Relaxed structures: In0.0625Al0.9375P/In0.375Ga0.625P on Al0.5625Ga0.4375As(001)

Each layer is strained to the substrate's lattice, and an alloy is one quasirandom cell.

Bulk In0.0625Al0.9375P, strained in its (001) plane (In0.0625Al0.9375P), relaxed in r2SCAN+rVV10:
{"group": "P-4m2", "cell": {"a": 8.003, "c": 10.618}, "sites": [["Al", "1b", 0.5, 0.5, 0], ["Al", "1c", 0.5, 0.5, 0.5], ["Al", "1d", 0, 0, 0.5], ["Al", "2g", 0, 0.5, 0.4995], ["Al", "2g", 0, 0.5, 0.9997], ["Al", "8l", 0.2518, 0.2518, 0.2522], ["In", "1a", 0, 0, 0], ["P", "4j", 0, 0.2499, 0.3749], ["P", "4j", 0, 0.2621, 0.867], ["P", "4k", 0.25, 0.5, 0.1252], ["P", "4k", 0.2513, 0.5, 0.6227]]}

Bulk In0.375Ga0.625P, strained in its (001) plane (In0.375Ga0.625P), relaxed in r2SCAN+rVV10:
{"group": "Pm", "cell": {"a": 8.003, "b": 8.003, "c": 11.101, "beta": 90.0}, "sites": [["Ga", "1a", 0.5051, 0, 0.0568], ["Ga", "1b", 0.5044, 0.5, 0.0578], ["Ga", "1b", 0.5048, 0.5, 0.5675], ["Ga", "1b", 0.9952, 0.5, 0.0588], ["Ga", "2c", 0.2549, 0.2543, 0.8178], ["Ga", "2c", 0.7449, 0.2544, 0.3067], ["Ga", "2c", 0.7464, 0.2542, 0.8171], ["In", "1a", 0.5049, 0, 0.5668], ["In", "1a", 0.9938, 0, 0.5671], ["In", "1a", 0.9966, 0, 0.0581], ["In", "1b", 0.9947, 0.5, 0.5674], ["In", "2c", 0.2541, 0.255, 0.3076], ["P", "1a", 0.2491, 0, 0.4375], ["P", "1a", 0.264, 0, 0.9327], ["P", "1a", 0.7374, 0, 0.928], ["P", "1a", 0.7492, 0, 0.4211], ["P", "1b", 0.2502, 0.5, 0.9422], ["P", "1b", 0.2633, 0.5, 0.4484], ["P", "1b", 0.736, 0.5, 0.4319], ["P", "1b", 0.7498, 0.5, 0.9374], ["P", "2c", 0.5023, 0.2632, 0.6953], ["P", "2c", 0.5114, 0.2501, 0.175], ["P", "2c", 0.9878, 0.2637, 0.1851], ["P", "2c", 0.999, 0.25, 0.7057]]}

A superlattice of the two layers (22 Al, 15 Ga, 11 In and 48 P atoms), relaxed in r2SCAN:
96
Lattice="8.003 0 0 0 8.003 0 0 0 32.5783" pbc="T T T"
Al 0 4.042 0.649
In 0 7.95 0.639
Al 4.002 4.034 0.688
Al 4.002 7.956 0.664
P 1.992 4.029 1.993
P 6.011 4.029 1.993
P 2.093 7.977 2.065
P 5.91 7.977 2.065
Al 2.012 2.014 3.308
Al 5.991 2.014 3.308
Al 2.012 5.989 3.357
Al 5.991 5.989 3.357
P 0 1.999 4.618
P 4.002 2.01 4.637
P 0 6.003 4.651
P 4.002 5.992 4.671
Al 0 0.005 5.954
Al 4.002 0.006 5.958
Al 0 3.995 5.951
Al 4.002 3.994 5.955
P 1.999 0.002 7.276
P 6.004 0.002 7.276
P 2.011 3.998 7.257
P 5.992 3.998 7.257
Al 2.013 2.011 8.576
Al 5.99 2.011 8.576
Al 2.013 5.99 8.578
Al 5.99 5.99 8.578
P 0 2.094 9.841
P 4.002 1.992 9.912
P 0 5.908 9.853
P 4.002 6.011 9.923
Al 0 3.993 11.25
Al 4.002 3.994 11.22
In 0 0.007 11.27
Al 4.002 0.008 11.262
P 2.021 3.987 12.555
P 5.982 3.987 12.555
P 2.103 0.015 12.683
P 5.9 0.015 12.683
Al 2.033 5.969 13.892
Al 5.97 5.969 13.892
Al 2.035 2.037 13.951
Al 5.969 2.037 13.951
P 0 5.919 15.121
P 0 2.095 15.21
P 4.002 5.982 15.23
P 4.002 2.016 15.32
Ga 4.002 4.044 16.602
Ga 0 4.051 16.563
In 0 7.969 16.609
Ga 4.002 7.955 16.59
P 1.995 4.099 17.892
P 6.008 4.099 17.892
P 2.116 7.901 18.004
P 5.887 7.901 18.004
In 2.04 2.035 19.359
In 5.963 2.035 19.359
Ga 2.035 5.962 19.358
Ga 5.968 5.962 19.358
P 0 5.997 20.628
P 4.002 5.891 20.747
P 0 1.993 20.802
P 4.002 2.111 20.923
In 0 4.039 22.242
In 0 7.955 22.245
In 4.002 7.964 22.246
Ga 4.002 4.041 22.25
P 2.107 4.021 23.668
P 5.896 4.021 23.668
P 2 7.998 23.781
P 6.003 7.998 23.781
Ga 2.036 2.041 25.029
Ga 5.967 2.041 25.029
Ga 2.034 5.977 25.019
Ga 5.969 5.977 25.019
P 0 2.118 26.302
P 0 5.897 26.251
P 4.002 1.998 26.409
P 4.001 6.008 26.357
Ga 0 4.042 27.69
Ga 4.001 4.037 27.679
In 0 7.979 27.68
Ga 4.002 7.965 27.718
P 2.018 4.09 28.992
P 5.985 4.09 28.992
P 2.092 7.907 29.106
P 5.911 7.907 29.106
In 2.043 2.034 30.469
In 5.96 2.034 30.469
Ga 2.038 5.959 30.452
Ga 5.965 5.959 30.452
P 0 5.894 31.727
P 0 2.101 31.919
P 4.002 5.974 31.856
P 4.002 2.006 32.05
